Relaxed point defects in MgCdCu3In3Si4S16 (P-4)

Each is one defect in a periodic cell, named by the atoms that it adds and removes. Nearby atoms may have rearranged, and its site needn't be the most stable one. Unless it was free, the lattice is the bulk crystal's, which may come from another functional.

In in place of one Cu atom (Cd4Cu11In13Mg4S64Si16, charge +1, atomic moments summing to 0.7 μB), relaxed in r2SCAN:
112
Lattice="11.3265 0 0 0 11.3265 0 0 0 19.4887" pbc="T T T"
Mg 0.002 0.001 -0.001
Cd 8.496 2.827 0.005
Mg 0 5.662 0.002
Mg 5.663 5.663 -0.001
Cd 2.83 8.499 0.004
S 1.251 1.498 1.449
S 4.389 4.186 1.442
S 6.937 7.142 1.441
S 10.078 9.83 1.446
S 6.903 1.501 1.451
S 10.071 4.169 1.457
S 1.255 7.156 1.456
S 4.425 9.825 1.451
Si -0.001 2.832 2.524
Si 5.642 2.846 2.505
Si 0.002 8.496 2.522
Si 5.685 8.481 2.506
S 4.25 1.634 3.577
S 9.944 1.623 3.622
S 1.379 4.03 3.626
S 7.026 4.048 3.603
S 4.304 7.277 3.605
S 9.953 7.297 3.63
S 1.379 9.704 3.625
S 7.076 9.694 3.578
In 5.662 0.001 4.783
In -0.001 0.003 4.893
Cu 2.824 2.819 4.94
Cu 8.477 2.841 4.909
In 0.003 5.661 4.891
In 5.665 5.662 4.908
Cu 2.851 8.486 4.908
Cu 8.503 8.509 4.94
S 7.196 1.384 6.171
S 4.06 4.277 6.239
S 9.705 4.301 6.214
S 1.622 7.028 6.213
S 7.268 7.049 6.239
S 4.13 9.943 6.172
S 1.629 1.33 6.269
S 9.699 9.996 6.268
Si 8.413 0.041 7.261
Si 2.834 5.66 7.295
Si 8.493 5.667 7.297
Si 2.915 11.287 7.263
S 9.723 1.433 8.25
S 1.605 9.895 8.252
S 4.218 1.178 8.434
S 1.462 4.447 8.403
S 7.109 4.477 8.413
S 4.219 6.851 8.41
S 9.867 6.879 8.402
S 7.112 10.151 8.433
In 2.935 2.916 9.671
Cu 0.002 5.665 9.701
Cu 5.665 5.667 9.737
In 8.396 8.412 9.67
In 0.004 0.004 9.768
Cu 5.665 0.001 9.774
In 8.427 2.922 9.808
In 2.903 8.405 9.807
S 10.155 4.215 11.049
S 6.886 1.459 11.081
S 4.485 4.227 11.075
S 1.176 7.113 11.05
S 6.845 7.106 11.076
S 4.442 9.869 11.08
S 1.461 1.622 11.243
S 9.874 9.706 11.238
Si 5.677 2.838 12.183
Si 0.054 2.923 12.221
Si 11.277 8.406 12.221
Si 5.652 8.493 12.184
S 10.009 1.634 13.215
S 1.321 9.696 13.214
S 4.311 1.632 13.274
S 1.389 4.141 13.319
S 7.057 4.057 13.252
S 9.94 7.189 13.318
S 4.273 7.271 13.251
S 7.02 9.699 13.274
Cu 8.518 2.821 14.541
Cu 2.812 8.507 14.54
In 0.002 0.001 14.594
In 5.661 -0.001 14.595
Cu 2.845 2.855 14.572
In 5.664 5.664 14.576
Cu 8.484 8.474 14.572
In 0.002 5.666 14.709
S 1.623 1.385 15.861
S 7.3 1.374 15.855
S 9.698 4.248 15.914
S 4.055 4.303 15.885
S 7.274 7.024 15.884
S 1.632 7.082 15.915
S 9.706 9.944 15.861
S 4.028 9.95 15.857
Si 2.832 0.004 16.958
Si 8.478 5.639 16.977
Si 2.851 5.689 16.977
Si 8.498 11.323 16.96
S 9.83 1.247 18.038
S 4.171 1.258 18.024
S 1.506 4.427 18.031
S 7.14 4.389 18.045
S 4.188 6.938 18.045
S 9.822 6.9 18.033
S 1.499 10.081 18.037
S 7.156 10.071 18.025
Mg 5.663 0.001 19.48
Cd 2.829 2.83 19.477
Cd 8.498 8.497 19.477

In in place of one Mg atom (Cd4Cu12In13Mg3S64Si16, charge -1), relaxed in r2SCAN:
112
Lattice="11.3265 0 0 0 11.3265 0 0 0 19.4887" pbc="T T T"
Mg 5.662 0 0.017
In 11.316 0.051 0.021
Cd 2.808 2.798 0.027
Cd 8.519 8.527 0.013
S 10.168 4.108 1.431
S 4.451 4.151 1.447
S 1.174 7.198 1.438
S 6.883 7.178 1.443
S 6.948 1.497 1.46
S 4.382 9.828 1.462
S 1.538 1.599 1.823
S 9.833 9.721 1.777
Si 5.708 2.842 2.545
Si 5.627 8.485 2.543
Si 0.125 2.896 2.638
Si 11.216 8.42 2.632
S 7.079 4.064 3.638
S 4.256 7.262 3.638
S 4.347 1.66 3.689
S 10.009 1.684 3.666
S 1.325 9.637 3.666
S 6.991 9.669 3.681
S 1.407 4.174 3.761
S 9.918 7.155 3.752
In 5.666 5.661 4.926
In 0.003 11.323 4.91
Cu 8.506 2.842 4.963
Cu 2.855 2.86 4.981
Cu 2.827 8.48 4.964
Cu 8.476 8.468 4.978
In 5.667 11.324 4.961
In 11.324 5.667 5.11
S 1.621 1.37 6.246
S 9.71 9.953 6.249
S 7.286 1.373 6.267
S 4.077 4.309 6.294
S 7.254 7.016 6.291
S 4.044 9.952 6.267
S 9.697 4.242 6.357
S 1.632 7.081 6.356
Si 2.829 0.005 7.34
Si 8.501 11.321 7.34
Si 8.468 5.641 7.375
Si 2.86 5.683 7.375
S 4.205 1.216 8.434
S 9.871 1.206 8.44
S 1.474 4.456 8.441
S 9.853 6.868 8.442
S 1.456 10.12 8.438
S 7.124 10.11 8.435
S 7.094 4.425 8.455
S 4.233 6.9 8.456
Cu 0.002 0 9.744
Cu 5.663 -0.001 9.737
In 2.828 2.825 9.745
In 8.5 2.826 9.742
Cu 0.001 5.662 9.741
Cu 5.666 5.663 9.745
In 2.825 8.499 9.741
In 8.499 8.5 9.746
S 6.869 1.471 11.047
S 4.423 4.233 11.037
S 6.9 7.097 11.04
S 4.453 9.857 11.046
S 1.21 1.457 11.053
S 10.107 4.206 11.052
S 1.218 7.121 11.053
S 10.116 9.871 11.052
Si 11.32 2.83 12.142
Si 5.641 2.856 12.11
Si 0.004 8.498 12.142
Si 5.679 8.472 12.111
S 4.245 1.629 13.136
S 7.071 9.698 13.141
S 9.955 1.621 13.238
S 1.369 4.046 13.22
S 7.016 4.07 13.195
S 4.305 7.258 13.201
S 9.954 7.281 13.218
S 1.369 9.705 13.241
In 5.65 11.323 14.394
Cu 2.844 2.828 14.516
Cu 8.466 2.849 14.502
In 11.324 5.665 14.531
Cu 2.852 8.475 14.512
Cu 8.478 8.498 14.513
In 11.323 0 14.574
In 5.662 5.663 14.554
S 7.151 1.407 15.73
S 4.154 9.916 15.748
S 1.679 1.328 15.819
S 4.063 4.259 15.848
S 9.67 4.333 15.804
S 1.649 6.993 15.814
S 7.261 7.068 15.848
S 9.641 9.998 15.815
Si 8.425 0.11 16.84
Si 2.84 5.628 16.942
Si 8.485 5.696 16.939
Si 2.886 11.219 16.86
S 9.728 1.508 17.665
S 1.574 9.845 17.719
S 1.5 4.38 18.024
S 7.182 4.442 18.048
S 4.145 6.884 18.046
S 9.829 6.94 18.019
S 7.208 10.159 18.048
S 4.115 1.172 18.052
Cd 8.543 2.793 19.458
Mg 0.001 5.662 19.466
Mg 5.665 5.664 19.486
Cd 2.788 8.524 19.465

In in place of one Cd atom (Cd3Cu12In13Mg4S64Si16, charge +1), loosely relaxed in r2SCAN:
112
Lattice="11.3265 0 0 0 11.3265 0 0 0 19.4887" pbc="T T T"
Mg 11.306 5.694 0.026
Cd 2.832 8.495 0.009
Cd 8.493 8.496 0
Mg 5.681 11.295 0.026
S 1.271 1.54 1.396
S 4.39 4.121 1.398
S 6.918 1.492 1.451
S 10.07 4.168 1.45
S 1.255 7.168 1.463
S 6.916 7.154 1.459
S 4.406 9.822 1.464
S 10.074 9.835 1.458
Si 0.002 8.505 2.549
Si 5.661 8.485 2.548
Si 5.661 2.791 2.554
Si 0 2.869 2.553
S 4.274 1.604 3.632
S 9.982 1.613 3.612
S 7.006 4.048 3.612
S 1.387 4.058 3.63
S 4.285 7.268 3.632
S 9.955 7.287 3.632
S 1.379 9.722 3.632
S 7.033 9.703 3.633
Cu 2.827 2.833 4.95
Cu 8.494 2.83 4.913
Cu 2.831 8.495 4.938
Cu 8.494 8.494 4.941
In 5.656 5.67 4.975
In 11.324 5.679 4.961
In 0.005 11.318 4.975
In 5.664 11.31 4.963
S 7.284 1.376 6.241
S 9.705 4.285 6.239
S 1.615 1.378 6.265
S 4.046 4.282 6.265
S 1.618 7.04 6.26
S 7.28 7.04 6.261
S 4.044 9.948 6.261
S 9.709 9.948 6.261
Si 8.494 0.002 7.346
Si 8.496 5.66 7.345
Si 2.832 0 7.352
Si 2.829 5.661 7.352
S 4.209 1.216 8.433
S 9.869 1.22 8.427
S 1.453 4.445 8.432
S 7.121 4.442 8.427
S 4.207 6.878 8.432
S 9.871 6.878 8.428
S 1.454 10.11 8.432
S 7.119 10.112 8.43
Cu 11.323 0.001 9.74
In 2.831 2.831 9.743
In 8.495 2.831 9.745
Cu 0.001 5.666 9.743
Cu 5.666 5.66 9.738
In 2.831 8.494 9.741
In 8.495 8.494 9.742
Cu 5.661 11.323 9.744
S 1.218 1.451 11.057
S 6.881 1.453 11.058
S 4.443 4.211 11.056
S 10.107 4.209 11.058
S 1.222 7.118 11.062
S 6.88 7.116 11.058
S 4.44 9.869 11.062
S 10.108 9.873 11.059
Si 0 2.83 12.131
Si 5.662 2.833 12.13
Si 0.002 8.497 12.136
Si 5.661 8.492 12.136
S 4.285 1.618 13.224
S 9.95 1.622 13.23
S 1.377 4.046 13.224
S 7.038 4.042 13.229
S 4.289 7.285 13.248
S 9.951 7.284 13.229
S 1.374 9.704 13.247
S 7.039 9.706 13.228
In 5.671 0.006 14.512
Cu 2.832 2.833 14.536
Cu 8.494 2.832 14.545
In 5.679 5.665 14.527
In 11.319 5.657 14.514
Cu 8.494 8.494 14.542
In 11.311 11.324 14.525
Cu 2.83 8.494 14.567
S 1.603 1.39 15.858
S 7.266 1.38 15.857
S 4.059 4.273 15.859
S 9.722 4.284 15.858
S 1.611 7.011 15.878
S 7.284 7.036 15.858
S 4.051 9.981 15.876
S 9.704 9.955 15.857
Si 2.793 0 16.929
Si 8.484 0.002 16.936
Si 2.869 5.663 16.93
Si 8.504 5.662 16.937
S 9.82 1.256 18.023
S 7.168 4.409 18.025
S 4.167 6.917 18.037
S 9.832 6.917 18.03
S 1.496 10.071 18.035
S 7.156 10.074 18.029
S 4.121 1.271 18.088
S 1.541 4.393 18.09
In 2.831 2.831 19.485
Cd 8.493 2.831 19.476
Mg 5.692 5.681 19.464
Mg 11.296 11.307 19.46

In in place of one Cd atom (Cd3Cu12In13Mg4S64Si16, charge -1), relaxed in r2SCAN:
112
Lattice="11.3265 0 0 0 11.3265 0 0 0 19.4887" pbc="T T T"
Mg 5.599 0.096 0.016
Cd 2.791 8.539 0.003
Mg 0.01 11.318 0.036
In 2.437 3.312 0.115
Mg 5.609 5.614 0.075
S 10.182 4.077 1.378
S 1.208 7.094 1.367
S 6.901 7.162 1.446
S 6.975 1.469 1.494
S 4.416 9.829 1.46
S 10.065 9.78 1.454
S 1.285 1.322 1.617
S 4.529 4.149 1.646
Si 11.305 8.405 2.496
Si 5.667 8.493 2.541
Si 0.015 2.72 2.552
Si 5.778 2.807 2.63
S 1.375 3.971 3.645
S 9.941 7.207 3.622
S 1.364 9.594 3.615
S 4.378 1.595 3.707
S 9.924 1.59 3.679
S 7.16 4.01 3.733
S 4.311 7.274 3.651
S 7.054 9.682 3.651
In 0.021 5.613 4.922
In 5.698 5.632 4.92
Cu 8.527 8.459 4.939
In 0.021 11.269 4.878
Cu 2.861 2.798 4.955
Cu 8.561 2.798 5.048
Cu 2.843 8.461 4.952
In 5.697 11.279 4.993
S 1.617 1.318 6.226
S 7.3 1.342 6.312
S 4.065 4.282 6.256
S 9.778 4.268 6.328
S 1.613 7.007 6.252
S 7.304 7.014 6.261
S 4.052 9.913 6.282
S 9.744 9.923 6.251
Si 2.842 5.649 7.342
Si 2.825 11.294 7.345
Si 8.525 5.653 7.353
Si 8.542 11.294 7.355
S 4.191 1.211 8.413
S 1.463 4.439 8.431
S 7.144 4.444 8.44
S 4.208 6.873 8.433
S 9.899 6.874 8.436
S 7.162 10.08 8.434
S 9.905 1.179 8.46
S 1.459 10.091 8.46
Cu 5.691 0.011 9.688
In 2.813 2.815 9.743
In 8.524 2.82 9.739
Cu 5.678 5.666 9.734
Cu 0.024 5.661 9.762
In 2.837 8.477 9.771
In 8.538 8.477 9.754
Cu 0.017 11.298 9.796
S 6.879 1.462 11.026
S 4.43 4.208 11.026
S 6.91 7.122 11.049
S 4.486 9.887 11.007
S 1.205 1.479 11.084
S 10.103 4.216 11.059
S 1.235 7.108 11.094
S 10.118 9.835 11.095
Si 5.653 2.838 12.104
Si 5.705 8.528 12.107
Si 11.311 2.859 12.178
Si 0.016 8.471 12.205
S 4.302 1.61 13.203
S 9.938 1.613 13.238
S 7.023 4.071 13.16
S 4.315 7.344 13.179
S 7.066 9.732 13.222
S 1.39 9.807 13.161
S 1.337 4.08 13.263
S 10.034 7.256 13.349
Cu 2.977 8.731 14.434
In 5.686 0.022 14.541
Cu 2.85 2.847 14.485
Cu 8.389 2.781 14.472
In 5.676 5.709 14.486
In 0.003 0.007 14.565
Cu 8.483 8.464 14.552
In 0.08 5.63 14.839
S 1.766 7.303 15.678
S 1.643 1.388 15.818
S 9.461 4.325 15.756
S 4.045 4.363 15.76
S 7.26 1.395 15.885
S 7.178 7.106 15.897
S 4.106 10.04 15.929
S 9.68 9.968 15.857
Si 2.755 5.766 16.742
Si 8.495 0.024 16.969
Si 2.84 0.082 17.006
Si 8.373 5.676 16.951
S 1.097 4.547 17.212
S 9.843 1.264 18.049
S 1.482 10.097 18.007
S 7.071 4.407 18.06
S 9.757 6.852 18.055
S 7.146 10.143 18.079
S 3.991 1.374 18.212
S 3.993 6.765 18.156
Mg 0.116 5.501 19.286
Cd 8.468 2.851 19.479
Cd 8.468 8.493 19.464

In in place of one Si atom (Cd4Cu12In13Mg4S64Si15, charge -3), loosely relaxed in r2SCAN:
112
Lattice="11.3265 0 0 0 11.3265 0 0 0 19.4887" pbc="T T T"
Cd 2.792 2.858 0.008
Cd 8.502 2.853 0.022
Mg 5.672 5.66 0.01
Cd 2.793 8.526 0.001
Cd 8.53 8.484 0.007
Mg 11.315 0.043 0.112
S 6.861 1.492 1.387
S 4.377 4.18 1.443
S 1.262 7.149 1.449
S 6.951 7.151 1.443
S 4.424 9.832 1.43
S 1.268 1.556 1.514
S 10.082 4.185 1.464
S 10.091 9.787 1.483
Si 5.618 2.813 2.494
Si 5.691 8.497 2.498
Si 11.323 2.881 2.61
Si 0.013 8.449 2.582
S 9.936 1.536 3.523
S 7.023 4.01 3.527
S 4.315 7.254 3.531
S 4.267 1.617 3.616
S 1.377 9.71 3.627
S 7.043 9.72 3.588
S 9.998 7.24 3.672
S 1.268 4.1 3.779
Cu 8.374 2.644 4.762
Cu 2.937 8.536 4.824
Cu 2.831 2.877 4.936
In 5.679 5.635 4.88
Cu 8.502 8.5 4.883
In 5.667 11.322 4.937
In 11.294 11.321 4.963
In 11.232 5.731 5.354
S 9.544 4.006 6.095
S 7.299 6.982 6.135
S 1.639 1.35 6.215
S 7.236 1.356 6.236
S 1.914 7.022 6.17
S 4.081 9.923 6.202
S 9.665 9.971 6.222
S 4.165 4.235 6.258
Si 8.552 5.555 7.157
Si 2.851 11.287 7.297
Si 3 5.661 7.355
Si 8.417 11.286 7.387
S 10.238 6.744 7.653
S 4.265 1.163 8.332
S 1.471 10.058 8.341
S 9.833 1.191 8.423
S 1.586 4.487 8.427
S 7.14 4.581 8.426
S 7.127 10.055 8.437
S 4.328 6.889 8.487
Cu 11.23 5.758 9.485
In 2.89 2.751 9.678
In 8.484 2.886 9.677
In 8.684 8.057 9.735
In 2.837 8.479 9.726
Cu 0.03 11.288 9.693
Cu 5.691 11.281 9.707
Cu 5.706 5.71 9.876
S 1.408 1.306 10.935
S 9.937 4.467 10.857
S 6.875 1.453 11.012
S 4.461 4.148 11.045
S 1.113 7.187 10.953
S 4.442 9.841 11.057
S 10.121 9.995 11.124
S 6.748 6.945 11.486
Si 5.662 2.782 12.144
In 0.021 2.931 12.09
Si 11.32 8.618 12.115
Si 5.547 8.444 12.252
S 9.775 1.517 13.32
S 4.273 1.616 13.289
S 7.011 3.947 13.315
S 1.576 4.315 13.35
S 10.004 7.359 13.274
S 1.396 9.74 13.3
S 6.944 9.705 13.309
S 4.083 7.354 13.381
In 5.65 5.724 14.389
In 11.256 0.016 14.503
In 5.64 0.016 14.599
Cu 2.861 2.911 14.607
In 0.057 5.754 14.58
Cu 8.49 8.528 14.556
Cu 8.468 2.779 14.659
Cu 2.719 8.552 14.716
S 1.591 1.403 15.837
S 9.717 4.318 15.847
S 7.266 7.031 15.832
S 4.109 4.372 15.92
S 9.706 9.942 15.92
S 7.224 1.369 16.001
S 4.019 9.989 15.959
S 1.559 7.124 16.068
Si 8.478 5.663 16.919
Si 2.782 0.061 16.965
Si 2.859 5.712 16.986
Si 8.488 11.304 16.995
S 4.129 1.305 18.047
S 1.509 4.435 18.041
S 7.169 4.418 18.05
S 9.811 6.9 18.034
S 9.816 1.229 18.1
S 4.181 6.953 18.102
S 7.16 10.035 18.072
S 1.466 10.159 18.105
Mg 5.626 11.322 19.429
Mg 11.325 5.669 19.485

In in place of one Si atom (Cd4Cu12In13Mg4S64Si15, charge -1), loosely relaxed in r2SCAN:
112
Lattice="11.3265 0 0 0 11.3265 0 0 0 19.4887" pbc="T T T"
Cd 2.822 8.504 0.008
Cd 8.502 8.485 0.008
S 1.453 1.28 1.334
S 9.871 4.385 1.334
S 6.907 1.516 1.419
S 4.417 4.147 1.421
S 1.23 7.168 1.427
S 10.094 9.82 1.428
S 6.912 7.158 1.463
S 4.412 9.832 1.462
Si 5.662 2.831 2.533
In 11.324 2.832 2.508
Si -0.001 8.495 2.548
Si 5.662 8.495 2.547
S 4.285 7.282 3.643
S 7.04 9.707 3.643
S 9.763 1.421 3.73
S 4.293 1.64 3.663
S 7.031 4.02 3.664
S 1.562 4.24 3.729
S 9.971 7.293 3.678
S 1.353 9.696 3.678
In 5.664 0.009 4.939
In 5.659 5.652 4.938
Cu 8.467 2.785 5.001
Cu 2.855 2.87 5
In 0.065 5.688 4.981
Cu 2.828 8.484 4.962
Cu 8.496 8.504 4.962
In 11.259 11.301 4.982
S 1.612 1.368 6.246
S 9.712 4.296 6.245
S 7.221 1.355 6.347
S 4.103 4.306 6.347
S 7.269 7.032 6.264
S 4.055 9.955 6.265
S 1.63 7.089 6.358
S 9.693 9.901 6.357
Si 2.827 0.006 7.331
Si 8.497 5.656 7.332
Si 2.862 5.692 7.38
Si 8.463 11.298 7.382
S 4.197 1.212 8.443
S 7.126 4.448 8.442
S 9.865 6.865 8.442
S 1.46 10.124 8.443
S 9.851 1.199 8.451
S 1.475 4.464 8.45
S 4.231 6.899 8.486
S 7.093 10.09 8.487
In 2.83 2.83 9.739
In 8.494 2.831 9.739
In 2.825 8.509 9.748
In 8.5 8.479 9.747
Cu 0 0.004 9.752
Cu 5.64 0.003 9.767
Cu 5.685 5.66 9.766
Cu 11.325 5.658 9.751
S 1.221 1.458 11.064
S 6.879 1.458 11.06
S 4.444 4.205 11.06
S 10.103 4.206 11.064
S 1.216 7.122 11.06
S 6.894 7.114 11.084
S 4.43 9.876 11.084
S 10.108 9.866 11.059
Si -0.001 2.832 12.139
Si 5.662 2.832 12.14
Si -0.001 8.495 12.142
Si 5.662 8.495 12.14
S 4.293 1.619 13.234
S 9.96 1.612 13.231
S 7.031 4.045 13.234
S 1.366 4.052 13.231
S 4.285 7.266 13.209
S 9.957 7.277 13.231
S 1.368 9.713 13.23
S 7.04 9.723 13.208
In 5.675 0.004 14.538
Cu 2.824 2.834 14.534
Cu 8.5 2.829 14.534
In 5.648 5.659 14.539
Cu 2.829 8.479 14.516
Cu 8.495 8.511 14.515
In -0.001 5.666 14.557
In -0.001 11.324 14.555
S 1.633 1.361 15.841
S 7.292 1.37 15.844
S 4.031 4.292 15.844
S 9.691 4.303 15.842
S 1.624 7.038 15.845
S 7.259 7.063 15.802
S 4.064 9.928 15.802
S 9.7 9.953 15.843
Si 8.464 5.693 16.909
Si 2.858 11.297 16.909
Si 2.832 5.669 16.953
Si 8.492 11.321 16.953
S 4.215 1.23 17.942
S 7.108 4.435 17.943
S 9.806 6.975 17.935
S 1.518 10.015 17.936
S 9.819 1.236 18.038
S 1.505 4.428 18.038
S 4.166 6.924 18.031
S 7.158 10.066 18.031
Cd 2.842 2.773 19.436
Cd 8.484 2.89 19.437
Mg 11.264 5.703 19.429
Mg 0.059 11.288 19.43
Mg 5.655 0.004 19.482
Mg 5.668 5.66 19.483

In in place of one Mg atom (Cd8Cu24In25Mg7S128Si32, charge +1), relaxed in r2SCAN:
224
Lattice="11.3265 11.3265 0 -11.3265 11.3265 0 0 0 19.4887" pbc="T T T"
In 0.001 0 0.001
Mg -5.663 5.663 0.004
Mg 0.002 5.679 -0.002
Mg 5.663 5.664 -0.001
Cd -8.43 8.458 0.04
Cd -2.834 8.504 0.001
Cd 2.821 8.494 0.001
Mg -5.647 11.325 0.004
Mg 0 11.327 0.001
Mg 5.647 11.329 0.004
Cd 2.832 14.15 0.001
Cd -2.824 14.16 0.001
Cd 8.429 14.194 0.039
Mg -0.003 16.975 -0.002
S -1.24 4.151 1.445
S 1.239 18.502 1.446
S 1.307 1.505 1.481
S 6.917 7.144 1.475
S -4.416 7.166 1.456
S 1.254 7.155 1.467
S -6.91 9.85 1.475
S -1.249 9.828 1.458
S 4.412 9.822 1.455
S -4.412 12.831 1.456
S 1.248 12.825 1.459
S 6.91 12.803 1.475
S -6.917 15.509 1.474
S -1.254 15.498 1.466
S 4.415 15.486 1.455
S -1.306 21.149 1.481
Si -5.658 8.499 2.55
Si 0 8.494 2.544
Si 5.661 8.494 2.545
Si -5.662 14.16 2.544
Si 0 14.16 2.544
Si 5.657 14.154 2.55
Si -0.022 2.834 2.568
Si 0.022 19.82 2.569
S -1.379 1.591 3.625
S 1.369 4.032 3.634
S -7.036 7.285 3.633
S -1.377 7.277 3.631
S 4.292 7.281 3.638
S -4.286 9.714 3.637
S 1.372 9.707 3.636
S 7.033 9.709 3.635
S -7.033 12.944 3.635
S -1.372 12.946 3.636
S 4.286 12.94 3.637
S -4.292 15.373 3.637
S 1.377 15.377 3.63
S 7.036 15.369 3.632
S -1.369 18.622 3.635
S 1.38 21.063 3.625
In -5.663 5.663 4.946
Cu -8.495 8.499 4.939
Cu -2.829 8.495 4.943
Cu 2.832 8.496 4.943
Cu 8.49 8.497 4.945
In 0 11.327 4.948
Cu -8.49 14.157 4.945
Cu -2.832 14.157 4.943
Cu 2.828 14.158 4.943
Cu 8.495 14.154 4.939
In 0 0 4.982
In -0.005 5.67 4.952
In 5.663 5.663 4.953
In -5.659 11.329 4.953
In 5.659 11.325 4.953
In 0.005 16.983 4.952
S -1.613 4.283 6.254
S 4.049 4.287 6.26
S -4.047 7.035 6.254
S 1.617 7.034 6.254
S 4.049 9.948 6.262
S 9.71 9.946 6.266
S -7.28 9.956 6.255
S -1.614 9.953 6.259
S -9.71 12.708 6.266
S -4.049 12.705 6.262
S 1.613 12.7 6.259
S 7.28 12.698 6.255
S -1.617 15.619 6.253
S 4.047 15.618 6.254
S -4.049 18.366 6.26
S 1.613 18.37 6.255
Si -2.832 5.66 7.343
Si 2.832 5.661 7.347
Si -2.831 11.328 7.346
Si 2.831 11.325 7.346
Si -2.831 16.992 7.348
Si 2.833 16.994 7.343
Si -8.491 11.328 7.352
Si 8.491 11.325 7.352
S -4.208 4.444 8.428
S 1.457 4.445 8.432
S -1.458 6.878 8.427
S 4.205 6.879 8.432
S -9.867 10.111 8.433
S -4.206 10.111 8.431
S 1.459 10.109 8.434
S 7.119 10.108 8.435
S -7.118 12.546 8.434
S -1.459 12.545 8.434
S 4.206 12.543 8.431
S 9.867 12.543 8.432
S -4.205 15.774 8.433
S 1.459 15.776 8.428
S -1.456 18.209 8.431
S 4.208 18.209 8.428
Cu 0 0 9.745
In -2.834 2.833 9.745
In 2.833 2.835 9.748
Cu -5.663 5.663 9.743
Cu 0 5.665 9.743
Cu 5.663 5.663 9.746
In -8.492 8.493 9.744
In -2.831 8.494 9.743
In 2.833 8.495 9.75
In 8.493 8.492 9.748
Cu -5.662 11.327 9.746
Cu 0 11.327 9.745
Cu 5.661 11.327 9.746
In -2.832 14.158 9.75
In 2.832 14.159 9.743
Cu -0.001 16.988 9.743
S 1.218 1.457 11.058
S -1.221 4.21 11.057
S -4.445 7.119 11.058
S 1.218 7.118 11.06
S 6.885 7.116 11.063
S -6.883 9.873 11.059
S -1.22 9.87 11.057
S 4.447 9.871 11.064
S -4.447 12.783 11.064
S 1.22 12.783 11.057
S 6.884 12.78 11.059
S -6.884 15.537 11.063
S -1.219 15.535 11.06
S 4.445 15.534 11.058
S 1.221 18.443 11.057
S -1.218 21.196 11.058
Si -0.001 2.835 12.134
Si -5.665 8.495 12.138
Si -0.001 8.496 12.14
Si 5.667 8.494 12.143
Si -5.667 14.159 12.143
Si 0.001 14.158 12.14
Si 5.666 14.159 12.138
Si 0.002 19.818 12.134
S -1.379 1.619 13.225
S 1.369 4.044 13.235
S -7.037 7.279 13.231
S -1.376 7.279 13.229
S 4.294 7.282 13.236
S -4.294 9.707 13.236
S 1.371 9.711 13.231
S 7.041 9.712 13.236
S -7.041 12.941 13.236
S -1.371 12.943 13.231
S 4.295 12.947 13.237
S -4.293 15.372 13.236
S 1.377 15.375 13.229
S 7.038 15.374 13.231
S -1.368 18.61 13.235
S 1.38 21.035 13.224
In 0 0 14.509
Cu -2.83 2.837 14.544
Cu 2.827 2.832 14.55
In -5.663 5.664 14.539
In -0.002 5.668 14.538
In 5.663 5.663 14.546
Cu -2.831 8.495 14.546
Cu 2.831 8.498 14.546
In -5.656 11.332 14.539
In 0 11.327 14.543
In 5.657 11.322 14.539
Cu -2.832 14.156 14.546
Cu 2.83 14.159 14.546
In 0.002 16.986 14.539
Cu -2.828 19.822 14.55
Cu 2.83 19.817 14.544
S -1.617 4.292 15.856
S 4.043 4.29 15.858
S -4.047 7.036 15.854
S 1.612 7.042 15.854
S 4.051 9.949 15.861
S 9.737 9.946 15.866
S -7.293 9.957 15.856
S -1.618 9.954 15.854
S -9.737 12.707 15.866
S -4.051 12.705 15.861
S 1.618 12.7 15.854
S 7.294 12.696 15.856
S -1.613 15.612 15.854
S 4.047 15.618 15.854
S -4.043 18.364 15.858
S 1.617 18.362 15.856
Si -2.833 5.665 16.944
Si 2.828 5.669 16.939
Si -8.492 11.349 16.92
Si -2.833 11.327 16.944
Si 2.833 11.327 16.944
Si 8.493 11.305 16.92
Si -2.828 16.985 16.939
Si 2.833 16.989 16.944
S -4.182 4.411 18.016
S 1.478 4.418 18.015
S -1.505 6.914 18.035
S 4.159 6.911 18.035
S -9.82 10.021 18.01
S -4.171 10.074 18.024
S 1.499 10.08 18.032
S 7.176 10.089 18.045
S -7.176 12.565 18.045
S -1.5 12.575 18.032
S 4.17 12.58 18.024
S 9.821 12.633 18.01
S -4.159 15.744 18.035
S 1.505 15.741 18.035
S -1.478 18.237 18.016
S 4.182 18.243 18.016
Cd 2.868 2.897 19.451
Cd -2.869 19.758 19.452
